Relaxed surfaces of K2Te21Nd18 (P-62m)

Miller indices refer to the conventional cell with roughly a = 7.8 Å, c = 26.8 Å. A slab's termination, or an adsorbate's site, needn't be the most stable one. Unless it was free, the lattice is the bulk crystal's, which may come from another functional.

A (11-23) slab (6 K, 54 Nd and 63 Te atoms), relaxed in r2SCAN+rVV10 with the first 50 atoms held:
123
Lattice="13.4476 0 0 6.7238 29.1197 0 0 0 27.0808" pbc="T T F"
Te 4.481 1.323 11.634
Te 8.966 1.323 11.634
Te 13.448 1.324 11.632
Nd 6.724 24.223 11.743
Nd 11.206 24.224 11.743
Nd 15.689 24.224 11.743
Te 2.241 5.184 11.906
Te 6.724 5.188 11.908
Te 11.206 5.184 11.906
Te 4.496 9.039 12.185
Te 8.951 9.039 12.185
Te 13.448 9.048 12.163
Te 8.966 22.103 12.23
Te 13.448 22.104 12.229
Te 17.929 22.103 12.23
Nd 6.724 19.974 12.709
Nd 11.209 19.972 12.713
Nd 15.686 19.972 12.713
Te 4.483 17.726 13.143
Te 8.965 17.726 13.143
Te 13.448 17.722 13.141
Nd 6.724 27.807 13.306
Nd 11.206 27.806 13.306
Nd 15.689 27.806 13.306
Nd 2.239 2.419 13.525
Nd 6.724 2.42 13.521
Nd 11.209 2.419 13.525
Nd 6.724 15.469 13.566
Nd 11.203 15.467 13.571
Nd 15.692 15.467 13.571
Nd 13.448 6.408 13.849
Nd 4.48 6.407 13.853
Nd 8.968 6.407 13.853
Te 13.448 13.356 14.043
Te 4.496 13.347 14.065
Te 8.951 13.347 14.065
K 11.206 10.678 14.304
K 15.689 10.678 14.304
Te 6.724 24.98 14.896
Te 11.207 24.979 14.897
Te 15.688 24.979 14.897
Te 8.966 28.89 15.192
Te 13.448 28.891 15.19
Te 17.929 28.89 15.192
Nd 8.965 22.671 15.301
Nd 13.448 22.67 15.301
Nd 17.93 22.671 15.301
Te 4.483 3.631 15.464
Te 8.965 3.631 15.464
Te 13.448 3.635 15.466
Te 6.724 27.926 7.936
Te 11.203 27.926 7.938
Te 15.693 27.926 7.938
Te 6.724 10.26 8.488
Te 6.724 23.517 8.462
Te 11.205 23.524 8.458
Te 15.691 23.524 8.458
Nd 8.963 25.712 8.506
Nd 13.448 25.715 8.504
Nd 17.932 25.712 8.506
Nd 8.969 21.502 9.325
Nd 13.448 21.516 9.321
Nd 17.926 21.502 9.325
Te 6.724 19.253 9.412
Te 11.223 19.251 9.413
Te 15.673 19.251 9.413
Nd 2.237 0.131 9.785
Nd 6.724 0.134 9.765
Nd 11.211 0.131 9.785
Nd 4.471 3.999 10.1
Nd 8.977 3.999 10.1
Nd 13.448 4.055 10.073
Nd 4.46 17.143 10.229
Nd 8.988 17.143 10.229
Nd 13.448 17.087 10.233
Nd 6.724 8.003 10.305
Nd 2.259 7.777 10.444
Nd 11.189 7.777 10.444
Te 11.195 14.949 10.42
Te 15.7 14.949 10.42
Te 6.724 15.003 10.397
K 4.623 12.234 10.536
K 8.825 12.234 10.536
Te 13.448 26.534 11.449
Te 8.964 26.533 11.452
Te 17.932 26.533 11.452
Te 6.724 7.469 15.724
Te 2.206 7.465 15.769
Te 11.242 7.465 15.769
Nd 4.477 18.4 16.047
Nd 8.97 18.4 16.047
Nd 13.448 18.392 16.049
Te 6.724 20.61 16.029
Te 11.209 20.612 16.034
Te 15.686 20.612 16.034
Te 11.203 16.239 16.815
Te 15.692 16.239 16.815
Te 6.724 16.254 16.794
Nd 8.963 26.341 16.862
Nd 13.448 26.344 16.858
Nd 17.933 26.341 16.862
Nd 13.448 13.843 17.041
Nd 4.496 13.855 17.056
Nd 8.952 13.855 17.056
Nd 4.491 0.914 17.338
Nd 8.956 0.914 17.338
Nd 13.448 0.944 17.309
Nd 2.467 4.83 17.444
Nd 10.981 4.83 17.444
Te 11.201 11.954 17.74
Te 15.694 11.954 17.74
Nd 6.724 5.002 17.759
K 4.446 9.214 17.978
K 9.002 9.214 17.978
Te 6.724 12.047 18.036
Te 6.724 27.242 18.717
Te 11.204 27.217 18.729
Te 15.691 27.217 18.729
Te 2.226 2.147 19.004
Te 6.724 2.106 19.004
Te 11.221 2.147 19.004
Te 4.381 6.023 19.359
Te 9.066 6.023 19.359
